Relaxed structures: BaNiGe

The outermost plane of Ge on both faces of a (001) film of BaNiGe was replaced by Si, Ga or Sn. The film has 12 atoms in its cell. They relaxed, at the in-plane lattice that an earlier step gave it.

A (001) film of BaNiGe, about 8 Å thick (on the ordered crystal's own axes), relaxed in PBEsol:
12
Lattice="6.2333 -0.0002 0 -1.4696 6.0575 0 0 0 19.5966" pbc="T T F"
Ge 4 5.086 6.516
Ni 0.579 0.736 7.127
Ba 3.843 1.847 7.653
Ba 0.889 4.17 7.653
Ni 4.185 5.322 8.771
Ge 0.795 1.01 9.318
Ge 3.176 4.039 10.279
Ni 1.804 2.293 10.826
Ba 4.741 1.141 11.943
Ba -0.008 4.876 11.943
Ni 2.961 3.765 12.47
Ge 1.618 2.057 13.081

A (001) film of BaNiGe, about 8 Å thick (on the ordered crystal's own axes), with Si for the outermost Ge, relaxed in PBEsol:
12
Lattice="6.2333 -0.0002 0 -1.4696 6.0575 0 0 0 19.565" pbc="T T F"
Si 4.02 5.112 6.588
Ni 0.566 0.72 7.098
Ba 3.848 1.857 7.626
Ba 0.898 4.177 7.626
Ni 4.173 5.306 8.762
Ge 0.786 0.999 9.288
Ge 3.167 4.028 10.277
Ni 1.791 2.278 10.804
Ba 4.749 1.148 11.939
Ba -0.004 4.886 11.939
Ni 2.948 3.749 12.468
Si 1.639 2.084 12.977

A (001) film of BaNiGe, about 8 Å thick (on the ordered crystal's own axes), with Ga for the outermost Ge, relaxed in PBEsol:
12
Lattice="6.2333 -0.0002 0 -1.4696 6.0575 0 0 0 19.565" pbc="T T F"
Ga 3.983 5.064 6.477
Ni 0.585 0.744 7.111
Ba 3.834 1.791 7.726
Ba 0.837 4.148 7.726
Ni 4.221 5.367 8.76
Ge 0.831 1.057 9.315
Ge 3.213 4.086 10.25
Ni 1.839 2.338 10.805
Ba 4.688 1.119 11.839
Ba -0.017 4.82 11.839
Ni 2.967 3.773 12.454
Ga 1.601 2.036 13.088

A (001) film of BaNiGe, about 8 Å thick (on the ordered crystal's own axes), with Sn for the outermost Ge, relaxed in PBEsol:
12
Lattice="6.2333 -0.0002 0 -1.4696 6.0575 0 0 0 19.565" pbc="T T F"
Sn 3.987 5.07 6.209
Ni 0.627 0.798 7.151
Ba 3.811 1.801 7.688
Ba 0.852 4.128 7.688
Ni 4.209 5.352 8.703
Ge 0.805 1.024 9.362
Ge 3.187 4.052 10.203
Ni 1.827 2.324 10.862
Ba 4.703 1.099 11.877
Ba -0.041 4.83 11.877
Ni 3.009 3.826 12.414
Sn 1.605 2.041 13.356
